Relaxed structures from a DFT study of CF adsorbed on α-quartz SiO2(0001) with 9.7 geminal silanols per nm²

They can include metastable forms and reference structures, such as a clean host or a free molecule. Learned potentials proposed many of the starting structures, and made any amorphous part.

A slab (CFH28O84Si35, net moment 1 μB), relaxed in r2SCAN+rVV10 with the first 56 atoms held:
149
Lattice="12.8783 0 0 -6.4392 11.153 0 0 0 26" pbc="T T F"
O 4.898 0.035 5
H 0.004 0.703 5.009
O 0.299 1.628 5
H 8.283 2.296 5.009
O 8.578 3.221 5
H 3.683 3.89 5.009
O 3.978 4.815 5
H -0.916 5.483 5.009
O -0.621 6.408 5
H 7.363 7.076 5.009
O 7.658 8.001 5
H 2.764 8.669 5.009
O 3.058 9.595 5
H -1.836 10.263 5.009
H 6.634 0.006 5.192
H 2.035 1.599 5.192
H 10.314 3.192 5.192
H 5.714 4.786 5.192
H 1.115 6.379 5.192
H -3.485 7.972 5.192
H 4.794 9.565 5.192
O 7.541 0.274 5.441
O 2.942 1.867 5.441
O -1.658 3.46 5.441
O 6.621 5.053 5.441
O 2.022 6.647 5.441
O -2.578 8.24 5.441
O 5.701 9.833 5.441
Si 4.106 0.968 6.098
Si -0.493 2.562 6.098
Si 7.786 4.155 6.098
Si 3.187 5.748 6.098
Si -1.413 7.341 6.098
Si 6.866 8.935 6.098
Si 2.267 10.528 6.098
O 9.677 0.513 6.697
O 5.077 2.107 6.697
O 0.478 3.7 6.697
O 8.757 5.293 6.697
O 4.157 6.887 6.697
O -0.442 8.48 6.697
O -5.042 10.073 6.697
O -0.869 1.538 7.291
O 7.41 3.131 7.291
O 2.81 4.724 7.291
O -1.789 6.317 7.291
O 6.49 7.911 7.291
O 1.891 9.504 7.291
O -2.709 11.097 7.291
Si 10.744 0.739 7.89
Si 6.144 2.333 7.89
Si 1.545 3.926 7.89
Si -3.054 5.519 7.89
Si 5.224 7.113 7.89
Si 0.625 8.706 7.89
Si -3.974 10.299 7.89
O 6.612 0.912 8.483
O 2.019 2.506 8.48
O 10.301 4.105 8.497
O 5.719 5.689 8.458
O 1.086 7.284 8.491
O -3.496 8.889 8.508
O 4.773 10.468 8.48
O 10.079 1.579 9.101
O 5.453 3.162 9.087
O 0.867 4.758 9.099
O 9.142 6.36 9.091
O 4.55 7.94 9.099
O -0.058 9.537 9.095
O -4.662 11.143 9.09
Si 1.75 1.484 9.702
Si 10.035 3.071 9.711
Si 5.409 4.664 9.665
Si 0.818 6.251 9.706
Si -3.77 7.847 9.713
Si 4.503 9.437 9.695
Si -0.102 11.032 9.694
O 3.947 4.906 10.292
O 4.887 0.079 10.374
O 0.314 1.726 10.403
O 8.572 3.272 10.372
O -0.637 6.442 10.385
O 7.655 8.06 10.387
O 3.042 9.633 10.354
O 7.482 0.116 10.809
O 2.902 1.719 10.81
O -1.713 3.314 10.845
O 6.53 4.88 10.808
O 1.952 6.498 10.831
O -2.634 8.056 10.848
O 5.643 9.684 10.815
Si 3.274 5.814 11.449
Si 4.187 1.027 11.484
Si -0.4 2.654 11.521
Si 7.828 4.202 11.464
Si -1.346 7.353 11.517
Si 6.94 9.006 11.488
Si 2.334 10.57 11.465
O 4.345 6.913 11.946
O 9.854 0.509 11.956
O 5.27 2.11 11.986
O 8.872 5.325 11.964
O -4.875 10.105 11.997
O 0.63 3.751 12.084
O -0.279 8.424 12.065
O 2.894 4.931 12.736
O 3.731 0.205 12.798
O -0.881 1.787 12.803
O 7.408 3.387 12.793
O -1.828 6.478 12.798
O 6.477 8.187 12.803
O 1.886 9.75 12.777
Si 10.736 0.892 13.255
Si 6.163 2.474 13.288
Si 1.624 4.115 13.332
Si -3.154 5.71 13.272
Si 5.22 7.276 13.264
Si 0.67 8.826 13.32
Si -3.957 10.458 13.289
O 6.935 1.234 13.99
O 2.355 2.822 13.99
O 5.963 6.026 13.98
O 1.45 7.62 14.044
O -3.214 9.205 13.992
H 9.935 3.334 14.058
O 10.235 4.329 14.054
O 4.958 10.821 14.064
H 6.541 0.359 14.191
H 8.816 1.617 14.211
O 9.763 1.867 14.173
H 1.922 1.976 14.206
H 5.552 5.162 14.18
H 1.119 6.697 14.222
H -3.65 8.362 14.218
H 4.572 9.928 14.186
H 0.614 0.008 14.323
O 1.566 0.197 14.308
H 4.282 3.164 14.289
O 5.239 3.359 14.299
H 7.873 6.42 14.288
O 8.828 6.624 14.268
H 3.324 7.956 14.265
O 4.28 8.169 14.255
H -1.189 9.56 14.334
O -0.238 9.761 14.312
O 0.872 5.09 14.367
H -0.095 4.873 14.743
C -1.602 4.677 15.232
F -2.201 4.138 16.29

A slab (CFH28O84Si35, net moment 1 μB), relaxed in r2SCAN+rVV10 with the first 56 atoms held:
149
Lattice="12.8783 0 0 -6.4392 11.153 0 0 0 26" pbc="T T F"
O 4.898 0.035 5
H 0.004 0.703 5.009
O 0.299 1.628 5
H 8.283 2.296 5.009
O 8.578 3.221 5
H 3.683 3.89 5.009
O 3.978 4.815 5
H -0.916 5.483 5.009
O -0.621 6.408 5
H 7.363 7.076 5.009
O 7.658 8.001 5
H 2.764 8.669 5.009
O 3.058 9.595 5
H -1.836 10.263 5.009
H 6.634 0.006 5.192
H 2.035 1.599 5.192
H 10.314 3.192 5.192
H 5.714 4.786 5.192
H 1.115 6.379 5.192
H -3.485 7.972 5.192
H 4.794 9.565 5.192
O 7.541 0.274 5.441
O 2.942 1.867 5.441
O -1.658 3.46 5.441
O 6.621 5.053 5.441
O 2.022 6.647 5.441
O -2.578 8.24 5.441
O 5.701 9.833 5.441
Si 4.106 0.968 6.098
Si -0.493 2.562 6.098
Si 7.786 4.155 6.098
Si 3.187 5.748 6.098
Si -1.413 7.341 6.098
Si 6.866 8.935 6.098
Si 2.267 10.528 6.098
O 9.677 0.513 6.697
O 5.077 2.107 6.697
O 0.478 3.7 6.697
O 8.757 5.293 6.697
O 4.157 6.887 6.697
O -0.442 8.48 6.697
O -5.042 10.073 6.697
O -0.869 1.538 7.291
O 7.41 3.131 7.291
O 2.81 4.724 7.291
O -1.789 6.317 7.291
O 6.49 7.911 7.291
O 1.891 9.504 7.291
O -2.709 11.097 7.291
Si 10.744 0.739 7.89
Si 6.144 2.333 7.89
Si 1.545 3.926 7.89
Si -3.054 5.519 7.89
Si 5.224 7.113 7.89
Si 0.625 8.706 7.89
Si -3.974 10.299 7.89
O 6.621 0.916 8.491
O 2.013 2.501 8.477
O 10.269 4.097 8.503
O 5.702 5.694 8.481
O 1.1 7.287 8.487
O -3.49 8.883 8.483
O 4.772 10.464 8.462
O 10.072 1.571 9.104
O 5.464 3.171 9.093
O 0.883 4.763 9.103
O 9.144 6.358 9.091
O 4.55 7.947 9.1
O -0.05 9.537 9.096
O -4.662 11.13 9.091
Si 1.736 1.472 9.689
Si 10.021 3.062 9.72
Si 5.439 4.666 9.699
Si 0.85 6.258 9.709
Si -3.766 7.851 9.696
Si 4.511 9.447 9.689
Si -0.088 11.029 9.697
O 4.886 0.068 10.352
O 0.289 1.684 10.369
O 8.579 3.237 10.435
O 3.999 4.887 10.392
O -0.602 6.454 10.391
O 7.661 8.074 10.366
O 3.062 9.66 10.37
O 7.483 0.108 10.83
O 2.883 1.705 10.806
O -1.699 3.315 10.82
O 6.594 4.895 10.805
O 2.001 6.508 10.818
O -2.621 8.074 10.814
O 5.666 9.718 10.785
Si 4.178 1.01 11.453
Si -0.405 2.627 11.485
Si 7.858 4.204 11.518
Si 3.303 5.84 11.501
Si -1.328 7.393 11.491
Si 6.96 9.04 11.46
Si 2.351 10.584 11.492
O 5.262 2.111 11.935
O -4.835 10.133 11.948
O 9.85 0.53 12.008
O 0.681 3.707 11.99
O 8.937 5.277 12.031
O 4.371 6.926 12.02
O -0.266 8.495 11.996
O 3.758 0.209 12.792
O -0.858 1.8 12.797
O 7.344 3.401 12.837
O 2.835 4.996 12.799
O -1.783 6.568 12.802
O 6.506 8.249 12.784
O 1.911 9.732 12.792
Si 6.183 2.363 13.232
Si 10.775 0.893 13.292
Si 1.6 4.074 13.274
Si -3.035 5.679 13.317
Si 5.305 7.294 13.309
Si 0.662 8.829 13.282
Si -3.941 10.456 13.264
O 6.977 1.132 13.89
O 2.388 2.813 13.942
O 6.099 6.082 13.992
O 1.394 7.575 13.987
O -3.216 9.2 13.971
O 5.08 10.803 14.006
H 6.568 0.274 14.143
O -2.287 4.445 14.051
H 1.972 1.95 14.155
H 4.105 2.962 14.164
H 10.187 3.576 14.239
H 7.94 6.421 14.248
H 0.984 6.716 14.203
H -3.629 8.331 14.164
H 4.684 9.927 14.194
H 0.63 0.021 14.282
O 1.584 0.217 14.268
H 8.913 1.589 14.313
O 9.861 1.803 14.3
O 5.086 2.995 14.339
H -0.286 4.729 14.303
O 0.67 4.917 14.316
O 8.906 6.596 14.288
H 3.415 7.966 14.315
O 4.362 8.182 14.316
H -1.204 9.55 14.299
O -0.249 9.735 14.302
H 5.718 5.37 14.688
C 5.402 4.106 15.567
F 6.446 3.514 16.14

A slab (CFH28O84Si35, net moment 1 μB), relaxed in r2SCAN+rVV10 with the first 56 atoms held:
149
Lattice="12.8783 0 0 -6.4392 11.153 0 0 0 26" pbc="T T F"
O 4.898 0.035 5
H 0.004 0.703 5.009
O 0.299 1.628 5
H 8.283 2.296 5.009
O 8.578 3.221 5
H 3.683 3.89 5.009
O 3.978 4.815 5
H -0.916 5.483 5.009
O -0.621 6.408 5
H 7.363 7.076 5.009
O 7.658 8.001 5
H 2.764 8.669 5.009
O 3.058 9.595 5
H -1.836 10.263 5.009
H 6.634 0.006 5.192
H 2.035 1.599 5.192
H 10.314 3.192 5.192
H 5.714 4.786 5.192
H 1.115 6.379 5.192
H -3.485 7.972 5.192
H 4.794 9.565 5.192
O 7.541 0.274 5.441
O 2.942 1.867 5.441
O -1.658 3.46 5.441
O 6.621 5.053 5.441
O 2.022 6.647 5.441
O -2.578 8.24 5.441
O 5.701 9.833 5.441
Si 4.106 0.968 6.098
Si -0.493 2.562 6.098
Si 7.786 4.155 6.098
Si 3.187 5.748 6.098
Si -1.413 7.341 6.098
Si 6.866 8.935 6.098
Si 2.267 10.528 6.098
O 9.677 0.513 6.697
O 5.077 2.107 6.697
O 0.478 3.7 6.697
O 8.757 5.293 6.697
O 4.157 6.887 6.697
O -0.442 8.48 6.697
O -5.042 10.073 6.697
O -0.869 1.538 7.291
O 7.41 3.131 7.291
O 2.81 4.724 7.291
O -1.789 6.317 7.291
O 6.49 7.911 7.291
O 1.891 9.504 7.291
O -2.709 11.097 7.291
Si 10.744 0.739 7.89
Si 6.144 2.333 7.89
Si 1.545 3.926 7.89
Si -3.054 5.519 7.89
Si 5.224 7.113 7.89
Si 0.625 8.706 7.89
Si -3.974 10.299 7.89
O 6.604 0.911 8.491
O 2.023 2.516 8.507
O 10.292 4.095 8.479
O 5.692 5.691 8.482
O 1.099 7.286 8.48
O -3.498 8.885 8.497
O 4.801 10.469 8.458
O 10.07 1.567 9.098
O 5.461 3.164 9.095
O 0.857 4.77 9.09
O 9.16 6.359 9.101
O 4.533 7.942 9.087
O -0.052 9.538 9.099
O -4.656 11.139 9.091
Si 1.75 1.474 9.713
Si 10.023 3.064 9.694
Si 5.417 4.659 9.693
Si 0.83 6.264 9.702
Si -3.762 7.851 9.71
Si 4.49 9.444 9.665
Si -0.102 11.031 9.706
O 3.028 9.686 10.291
O 4.883 0.068 10.385
O 0.296 1.686 10.387
O 8.562 3.261 10.353
O 3.967 4.859 10.374
O -0.605 6.507 10.403
O 7.652 8.052 10.372
O 7.472 0.126 10.83
O 2.886 1.683 10.848
O -1.716 3.312 10.813
O 6.562 4.896 10.807
O 1.983 6.5 10.81
O -2.632 8.095 10.845
O 5.611 9.659 10.808
Si 2.355 10.595 11.447
Si 4.174 0.98 11.517
Si -0.419 2.634 11.487
Si 7.854 4.198 11.464
Si 3.268 5.807 11.484
Si -1.319 7.436 11.521
Si 6.909 8.982 11.464
O 9.867 0.541 11.943
O 0.645 3.733 11.995
O 8.934 5.291 11.954
O 4.351 6.889 11.986
O -4.924 10.104 11.964
O 5.241 2.051 12.064
O -0.288 8.533 12.084
O 1.976 9.713 12.734
O 3.691 0.106 12.8
O -0.882 1.815 12.802
O 7.406 3.378 12.776
O 2.812 4.986 12.797
O -1.801 6.569 12.803
O 6.489 8.167 12.793
Si 10.739 0.904 13.262
Si 6.19 2.454 13.319
Si 1.562 4.085 13.288
Si -3.063 5.674 13.253
Si 5.244 7.254 13.288
Si 0.705 8.898 13.332
Si -4.074 10.49 13.272
O 6.97 1.249 14.046
O 2.304 2.833 13.992
O 6.016 6.014 13.99
O 1.437 7.605 13.989
O 5.043 10.807 13.978
O -2.401 4.449 14.06
H -3.864 8.112 14.059
O -3.561 9.109 14.054
H 6.64 0.325 14.222
H 1.866 1.99 14.218
H 10.091 3.556 14.182
H 5.623 5.139 14.19
H 7.896 6.399 14.212
O 8.843 6.649 14.173
H 1.002 6.759 14.206
H 4.632 9.943 14.178
H 0.511 0.044 14.284
O 1.466 0.25 14.267
H 8.843 1.584 14.263
O 9.798 1.797 14.252
H 4.33 3.19 14.331
O 5.281 3.391 14.309
H -0.307 4.79 14.32
O 0.645 4.979 14.305
H 3.363 7.946 14.288
O 4.319 8.139 14.298
O -0.048 9.873 14.365
H -1.019 9.655 14.738
C -2.517 9.454 15.224
F -3.093 8.879 16.277

A slab (CFH28O84Si35, net moment 1 μB), relaxed in r2SCAN+rVV10 with the first 56 atoms held:
149
Lattice="12.8783 0 0 -6.4392 11.153 0 0 0 26" pbc="T T F"
O 4.898 0.035 5
H 0.004 0.703 5.009
O 0.299 1.628 5
H 8.283 2.296 5.009
O 8.578 3.221 5
H 3.683 3.89 5.009
O 3.978 4.815 5
H -0.916 5.483 5.009
O -0.621 6.408 5
H 7.363 7.076 5.009
O 7.658 8.001 5
H 2.764 8.669 5.009
O 3.058 9.595 5
H -1.836 10.263 5.009
H 6.634 0.006 5.192
H 2.035 1.599 5.192
H 10.314 3.192 5.192
H 5.714 4.786 5.192
H 1.115 6.379 5.192
H -3.485 7.972 5.192
H 4.794 9.565 5.192
O 7.541 0.274 5.441
O 2.942 1.867 5.441
O -1.658 3.46 5.441
O 6.621 5.053 5.441
O 2.022 6.647 5.441
O -2.578 8.24 5.441
O 5.701 9.833 5.441
Si 4.106 0.968 6.098
Si -0.493 2.562 6.098
Si 7.786 4.155 6.098
Si 3.187 5.748 6.098
Si -1.413 7.341 6.098
Si 6.866 8.935 6.098
Si 2.267 10.528 6.098
O 9.677 0.513 6.697
O 5.077 2.107 6.697
O 0.478 3.7 6.697
O 8.757 5.293 6.697
O 4.157 6.887 6.697
O -0.442 8.48 6.697
O -5.042 10.073 6.697
O -0.869 1.538 7.291
O 7.41 3.131 7.291
O 2.81 4.724 7.291
O -1.789 6.317 7.291
O 6.49 7.911 7.291
O 1.891 9.504 7.291
O -2.709 11.097 7.291
Si 10.744 0.739 7.89
Si 6.144 2.333 7.89
Si 1.545 3.926 7.89
Si -3.054 5.519 7.89
Si 5.224 7.113 7.89
Si 0.625 8.706 7.89
Si -3.974 10.299 7.89
O 6.635 0.911 8.466
O 2.013 2.507 8.496
O 10.284 4.097 8.486
O 5.689 5.688 8.481
O 1.114 7.293 8.492
O -3.496 8.883 8.486
O 4.796 10.481 8.495
O 10.045 1.57 9.085
O 5.465 3.161 9.098
O 0.864 4.762 9.089
O 9.142 6.366 9.094
O 4.567 7.953 9.105
O -0.072 9.536 9.084
O -4.659 11.132 9.098
Si 1.726 1.473 9.705
Si 9.993 3.061 9.691
Si 5.413 4.658 9.695
Si 0.828 6.253 9.696
Si -3.757 7.859 9.709
Si 4.524 9.448 9.707
Si -0.112 11.035 9.671
O 4.864 0.123 10.301
O -0.631 6.461 10.349
O 0.266 1.687 10.368
O 8.534 3.268 10.354
O 3.955 4.855 10.359
O 7.694 8.117 10.422
O 3.056 9.654 10.352
O 7.447 0.092 10.815
O 2.85 1.696 10.848
O -1.757 3.293 10.821
O 6.546 4.902 10.822
O 1.955 6.469 10.837
O -2.603 8.089 10.816
O 5.652 9.687 10.846
Si 4.172 1.012 11.461
Si -0.454 2.616 11.48
Si 7.84 4.203 11.478
Si 3.249 5.768 11.492
Si -1.32 7.384 11.485
Si 6.945 9.016 11.541
Si 2.326 10.583 11.455
O 9.803 0.564 11.936
O 5.224 2.118 11.982
O 0.587 3.735 11.984
O 8.918 5.285 11.986
O 4.313 6.853 12.02
O -0.232 8.453 12.002
O -4.92 10.124 12.152
O 3.802 0.108 12.742
O -0.908 1.774 12.786
O 7.389 3.369 12.787
O 2.802 4.895 12.78
O -1.764 6.5 12.762
O 6.477 8.126 12.803
O 1.924 9.748 12.778
Si 10.69 0.899 13.245
Si 6.146 2.454 13.272
Si 1.502 4.073 13.278
Si -3.017 5.612 13.263
Si 5.228 7.233 13.303
Si 0.69 8.83 13.281
Si -3.798 10.287 13.322
O -2.94 8.975 13.746
O 6.897 1.2 13.965
O 2.137 2.78 14.02
O -2.277 4.358 13.962
O 5.963 5.994 14.035
O 1.45 7.588 13.989
O 4.944 10.777 13.966
H -3.382 8.178 14.106
H 4.558 9.891 14.141
H 6.498 0.329 14.166
H 10.173 3.505 14.179
H 5.56 5.122 14.214
H 1.026 6.728 14.189
H 8.821 1.593 14.265
O 9.776 1.791 14.262
H 4.292 3.134 14.34
O 5.238 3.344 14.304
H -0.346 4.833 14.27
O 0.61 5.016 14.274
H 8.013 6.359 14.303
O 8.974 6.507 14.306
H 3.35 7.943 14.292
O 4.303 8.156 14.289
H -1.178 9.492 14.271
O -0.228 9.718 14.299
H 1.544 2.145 14.462
H -0.016 0.153 14.62
C -4.585 10.911 14.859
O 0.787 0.556 15.036
F -3.751 11.015 15.919

A slab (CFH28O84Si35, net moment 1 μB), relaxed in r2SCAN+rVV10 with the first 56 atoms held:
149
Lattice="12.8783 0 0 -6.4392 11.153 0 0 0 26" pbc="T T F"
O 4.898 0.035 5
H 0.004 0.703 5.009
O 0.299 1.628 5
H 8.283 2.296 5.009
O 8.578 3.221 5
H 3.683 3.89 5.009
O 3.978 4.815 5
H -0.916 5.483 5.009
O -0.621 6.408 5
H 7.363 7.076 5.009
O 7.658 8.001 5
H 2.764 8.669 5.009
O 3.058 9.595 5
H -1.836 10.263 5.009
H 6.634 0.006 5.192
H 2.035 1.599 5.192
H 10.314 3.192 5.192
H 5.714 4.786 5.192
H 1.115 6.379 5.192
H -3.485 7.972 5.192
H 4.794 9.565 5.192
O 7.541 0.274 5.441
O 2.942 1.867 5.441
O -1.658 3.46 5.441
O 6.621 5.053 5.441
O 2.022 6.647 5.441
O -2.578 8.24 5.441
O 5.701 9.833 5.441
Si 4.106 0.968 6.098
Si -0.493 2.562 6.098
Si 7.786 4.155 6.098
Si 3.187 5.748 6.098
Si -1.413 7.341 6.098
Si 6.866 8.935 6.098
Si 2.267 10.528 6.098
O 9.677 0.513 6.697
O 5.077 2.107 6.697
O 0.478 3.7 6.697
O 8.757 5.293 6.697
O 4.157 6.887 6.697
O -0.442 8.48 6.697
O -5.042 10.073 6.697
O -0.869 1.538 7.291
O 7.41 3.131 7.291
O 2.81 4.724 7.291
O -1.789 6.317 7.291
O 6.49 7.911 7.291
O 1.891 9.504 7.291
O -2.709 11.097 7.291
Si 10.744 0.739 7.89
Si 6.144 2.333 7.89
Si 1.545 3.926 7.89
Si -3.054 5.519 7.89
Si 5.224 7.113 7.89
Si 0.625 8.706 7.89
Si -3.974 10.299 7.89
O 6.616 0.913 8.486
O 2.015 2.505 8.482
O 10.297 4.1 8.486
O 5.696 5.693 8.486
O 1.107 7.287 8.48
O -3.501 8.879 8.484
O 4.775 10.473 8.488
O 10.065 1.575 9.095
O 5.464 3.167 9.094
O 0.87 4.762 9.096
O 9.146 6.354 9.096
O 4.544 7.946 9.095
O -0.054 9.539 9.096
O -4.654 11.134 9.095
Si 1.746 1.476 9.698
Si 10.026 3.069 9.7
Si 5.423 4.661 9.699
Si 0.833 6.258 9.695
Si -3.772 7.849 9.699
Si 4.503 9.44 9.7
Si -0.095 11.034 9.699
O 4.892 0.089 10.373
O 0.296 1.687 10.378
O 8.575 3.281 10.378
O 3.97 4.867 10.373
O -0.621 6.476 10.36
O 7.654 8.058 10.373
O 3.049 9.643 10.374
O 7.486 0.116 10.82
O 2.891 1.717 10.814
O -1.711 3.305 10.821
O 6.563 4.895 10.821
O 1.972 6.494 10.82
O -2.63 8.087 10.819
O 5.643 9.674 10.822
Si 4.187 1.033 11.481
Si -0.414 2.624 11.489
Si 7.862 4.217 11.488
Si 3.268 5.808 11.486
Si -1.33 7.403 11.479
Si 6.946 8.998 11.484
Si 2.343 10.583 11.485
O 9.856 0.523 11.985
O 5.258 2.126 11.985
O 0.649 3.721 12.002
O 8.919 5.321 12
O 4.345 6.896 11.991
O -0.268 8.495 12.002
O -4.868 10.1 11.984
O 3.733 0.21 12.795
O -0.865 1.788 12.797
O 7.418 3.383 12.799
O 2.817 4.979 12.798
O -1.775 6.546 12.772
O 6.504 8.166 12.798
O 1.894 9.757 12.8
Si 10.766 0.878 13.28
Si 6.167 2.478 13.282
Si 1.568 4.075 13.29
Si -3.016 5.648 13.278
Si 5.256 7.257 13.283
Si 0.647 8.851 13.294
Si -3.953 10.452 13.277
O 6.904 1.227 13.995
O 2.312 2.823 13.995
O -2.294 4.382 13.974
O 6 6.01 13.999
O 1.393 7.601 14
O -3.208 9.2 13.977
O 5.069 10.783 13.992
H 6.495 0.358 14.183
H 1.903 1.956 14.185
H 10.17 3.514 14.155
H 5.589 5.141 14.183
H 0.975 6.741 14.204
H -3.615 8.341 14.19
H 4.661 9.914 14.18
O 1.563 0.19 14.292
H 8.882 1.574 14.277
O 9.836 1.77 14.289
H 4.289 3.184 14.282
O 5.244 3.378 14.289
H -0.3 4.799 14.306
O 0.658 4.972 14.311
H 7.996 6.348 14.317
O 8.953 6.538 14.318
H 3.375 7.956 14.281
O 4.329 8.152 14.292
O -0.263 9.758 14.306
H -5.831 11.149 14.282
H -1.206 9.523 14.361
C -1.865 6.962 16.008
F -2.258 6.205 16.952
